Relaxed structures: Sc2BiO2

In Sc2BiO2, one Bi atom in 5 was replaced by P or As. All runs used one cell of 25 atoms, in which the atoms and the lattice relaxed.

P substituting for Bi in Sc2BiO2 (I4/mmm), 1 in 5, relaxed in r2SCAN:
25
Lattice="7.4109 -3.6233 0 -3.7153 -7.2663 0 -5.5631 -1.8215 -6.3191" pbc="T T T"
Sc 0.111 -10.882 -4.175
Sc 0.076 -7.222 -4.197
Sc 0.049 -3.659 -4.199
Sc -3.641 -7.252 -4.095
Sc -3.61 -3.667 -4.024
O 1.919 -3.656 -3.314
O 0.076 -9.083 -3.193
O -5.507 -7.266 -3.187
O -1.787 -7.247 -3.173
O 1.908 -7.248 -3.198
O 3.777 -5.426 -3.151
O -3.656 -9.069 -3.126
O 0.056 -5.444 -3.137
O -1.772 -3.639 -3.131
O -3.645 -5.478 -3.01
Sc -1.763 -9.112 -2.3
Sc 1.922 -5.43 -2.229
Sc 1.896 -9.103 -2.125
Sc -1.737 -5.437 -2.149
Sc -1.772 -1.778 -2.127
Bi -0.215 -7.412 -0.003
Bi 3.733 -7.177 -0.003
Bi 0.014 -3.709 -0.003
P 6.177 -3.603 -0.003
Bi 3.418 -3.521 -0.003

P substituting for Bi in Sc2BiO2 (I4/mmm), 1 in 5, relaxed in PBEsol:
25
Lattice="7.3351 -3.6044 0 -3.6724 -7.2186 0 -5.5038 -1.8071 -6.2488" pbc="T T T"
Sc 0.034 -3.637 -4.154
Sc 0.089 -10.81 -4.143
Sc -3.611 -7.214 -4.059
Sc 0.058 -7.174 -4.149
Sc -3.59 -3.646 -4.013
O 1.888 -3.631 -3.258
O 0.061 -9.024 -3.159
O -5.462 -7.215 -3.156
O 1.878 -7.21 -3.162
O -3.625 -9.017 -3.091
O -1.78 -7.206 -3.11
O 0.042 -5.408 -3.097
O 3.724 -5.399 -3.143
O -1.77 -3.613 -3.095
O -3.616 -5.438 -2.996
Sc -1.759 -9.058 -2.241
Sc 1.893 -5.407 -2.195
Sc 1.866 -9.049 -2.1
Sc -1.743 -5.399 -2.111
Sc -1.773 -1.762 -2.105
Bi -0.111 -7.315 -0.002
Bi 3.699 -7.15 -0.002
Bi 0.052 -3.657 -0.002
P 6.237 -3.596 -0.002
Bi 3.465 -3.523 -0.002

As substituting for Bi in Sc2BiO2 (I4/mmm), 1 in 5, relaxed in r2SCAN:
25
Lattice="7.3594 -3.6407 0 -3.6889 -7.2998 0 -5.5242 -1.8296 -6.3396" pbc="T T T"
Bi -5.348 -9.215 -6.325
As -8.26 -9.141 -6.325
Bi -1.927 -9.044 -6.325
Bi -5.597 -5.553 -6.325
Bi -1.704 -5.335 -6.325
Sc -0.09 -10.973 -4.166
Sc -0.113 -7.303 -4.177
Sc -3.741 -3.624 -4.172
Sc -3.767 -7.305 -4.099
Sc -0.099 -3.614 -4.052
O 1.763 -7.27 -3.266
O -0.088 -9.109 -3.191
O -1.906 -7.295 -3.186
O -0.075 -5.48 -3.174
O 1.773 -3.649 -3.176
O -5.599 -7.309 -3.137
O -3.751 -5.479 -3.135
O 3.618 -5.466 -3.125
O -1.923 -3.639 -3.12
O -3.761 -9.1 -3.045
Sc 1.737 -9.084 -2.259
Sc 1.757 -5.475 -2.212
Sc -1.906 -9.094 -2.139
Sc -1.926 -5.503 -2.145
Sc -1.948 -1.833 -2.134

As substituting for Bi in Sc2BiO2 (I4/mmm), 1 in 5, relaxed in PBEsol:
25
Lattice="7.2743 -3.6207 0 -3.6409 -7.249 0 -5.4576 -1.8141 -6.2703" pbc="T T T"
As -8.353 -9.062 -6.256
Bi -5.382 -9.118 -6.256
Bi -1.92 -9.022 -6.256
Bi -5.511 -5.487 -6.256
Bi -1.76 -5.354 -6.256
Sc -0.064 -10.9 -4.118
Sc -0.072 -7.254 -4.142
Sc -3.704 -7.245 -4.071
Sc -3.681 -3.596 -4.126
Sc -0.07 -3.593 -4.047
O -0.059 -9.051 -3.153
O -1.862 -7.246 -3.155
O 1.762 -7.228 -3.197
O -0.053 -5.439 -3.157
O -5.511 -7.253 -3.085
O -3.69 -5.433 -3.107
O 3.595 -5.432 -3.088
O -1.876 -3.616 -3.089
O 1.768 -3.619 -3.135
O -3.696 -9.042 -3.045
Sc 1.747 -9.028 -2.195
Sc 1.754 -5.431 -2.171
Sc -1.864 -9.031 -2.116
Sc -1.881 -5.465 -2.124
Sc -1.889 -1.819 -2.101
